Relaxed surfaces of C6Ba2F5Sr (P63/mmc)

Miller indices refer to the conventional cell with roughly a = 4.3 Å, c = 22.9 Å. A slab's termination, or an adsorbate's site, needn't be the most stable one. Unless it was free, the lattice is the bulk crystal's, which may come from another functional.

A (0001) slab (4 Ba, 12 C, 10 F and 2 Sr atoms), relaxed in r2SCAN with the first 15 atoms held:
28
Lattice="4.3238 0 0 -2.1619 3.7445 0 0 0 35.8193" pbc="T T F"
F 0 0 12.122
Sr 2.162 1.248 13.615
F 0 2.496 13.615
F 0 0 15.108
F 2.162 1.248 16.138
Ba 0 2.496 16.489
C 1.442 0 19.33
C 2.882 0 19.33
C -0.721 1.249 19.33
C 0.721 1.249 19.33
C -1.441 2.496 19.33
C 1.441 2.496 19.33
Ba 2.162 1.248 22.171
F 0 2.496 22.523
F 0 0 23.552
C 1.441 0 7.882
C 2.883 0 7.882
C -0.721 1.248 7.882
C 0.721 1.248 7.882
C -1.441 2.496 7.882
C 1.441 2.496 7.882
Ba 0 2.496 10.752
F 2.162 1.248 11.088
Sr 0 2.496 25.01
F 2.162 1.248 25.083
F 0 0 26.576
F 0 2.496 27.564
Ba 2.162 1.248 27.895

A (0001) slab (16 Ba, 48 C, 40 F and 8 Sr atoms), relaxed in r2SCAN with the first 60 atoms held:
112
Lattice="8.6475 0 0 -4.3238 7.489 0 0 0 35.8193" pbc="T T F"
F 0 0 12.122
F 4.324 0 12.122
F -2.162 3.744 12.122
F 2.162 3.744 12.122
Sr 2.162 1.248 13.615
Sr 6.486 1.248 13.615
F 0 2.496 13.615
F 4.324 2.496 13.615
Sr 0 4.993 13.615
Sr 4.324 4.993 13.615
F -2.162 6.241 13.615
F 2.162 6.241 13.615
F 0 0 15.108
F 4.324 0 15.108
F -2.162 3.744 15.108
F 2.162 3.744 15.108
F 2.162 1.248 16.138
F 6.486 1.248 16.138
F 0 4.993 16.138
F 4.324 4.993 16.138
Ba 0 2.496 16.489
Ba 4.324 2.496 16.489
Ba -2.162 6.241 16.489
Ba 2.162 6.241 16.489
C 1.442 0 19.33
C 2.882 0 19.33
C 5.765 0 19.33
C 7.206 0 19.33
C -0.721 1.249 19.33
C 0.721 1.249 19.33
C 3.603 1.249 19.33
C 5.045 1.249 19.33
C -1.441 2.496 19.33
C 1.441 2.496 19.33
C 2.883 2.496 19.33
C 5.765 2.496 19.33
C -0.72 3.744 19.33
C 0.72 3.744 19.33
C 3.604 3.744 19.33
C 5.044 3.744 19.33
C -2.883 4.993 19.33
C -1.441 4.993 19.33
C 1.441 4.993 19.33
C 2.883 4.993 19.33
C -3.603 6.24 19.33
C -0.721 6.24 19.33
C 0.721 6.24 19.33
C 3.603 6.24 19.33
Ba 2.162 1.248 22.171
Ba 6.486 1.248 22.171
Ba 0 4.993 22.171
Ba 4.324 4.993 22.171
F 0 2.496 22.523
F 4.324 2.496 22.523
F -2.162 6.241 22.523
F 2.162 6.241 22.523
F 0 0 23.552
F 4.324 0 23.552
F -2.162 3.744 23.552
F 2.162 3.744 23.552
C 1.44 0.001 7.882
C 2.881 0.001 7.882
C 5.764 0.001 7.882
C 7.205 0.001 7.882
C -0.722 1.249 7.882
C 0.719 1.249 7.882
C 3.602 1.249 7.882
C 5.043 1.249 7.882
C -1.442 2.497 7.882
C 1.44 2.497 7.882
C 2.881 2.497 7.882
C 5.764 2.497 7.882
C -0.722 3.745 7.882
C 0.719 3.745 7.882
C 3.602 3.745 7.882
C 5.043 3.745 7.882
C -2.884 4.993 7.882
C -1.443 4.993 7.882
C 1.44 4.993 7.882
C 2.881 4.993 7.882
C -3.604 6.241 7.882
C -0.722 6.241 7.882
C 0.719 6.241 7.882
C 3.602 6.241 7.882
Ba 0 2.496 10.75
Ba 4.324 2.496 10.75
Ba -2.162 6.241 10.75
Ba 2.162 6.241 10.75
F 2.162 1.248 11.083
F 6.485 1.248 11.083
F 0 4.993 11.083
F 4.324 4.993 11.083
F 2.162 1.268 25.027
Sr 0.08 2.543 24.99
Sr 4.241 2.544 24.994
F 0.019 4.982 25.028
F 4.307 4.983 25.027
Sr 2.161 6.148 24.99
Sr -2.161 6.24 25.033
F 6.487 1.247 25.304
F 2.171 3.739 26.55
F -2.16 4.271 26.729
F -3.867 7.226 26.731
F -0.455 7.224 26.729
F -0.07 2.454 27.446
F 2.164 6.323 27.446
F 4.403 2.451 27.454
Ba 6.492 1.245 28.022
Ba 2.163 1.204 28.058
Ba -0.036 5.013 28.059
Ba 4.363 5.014 28.058
F -2.158 6.239 28.875
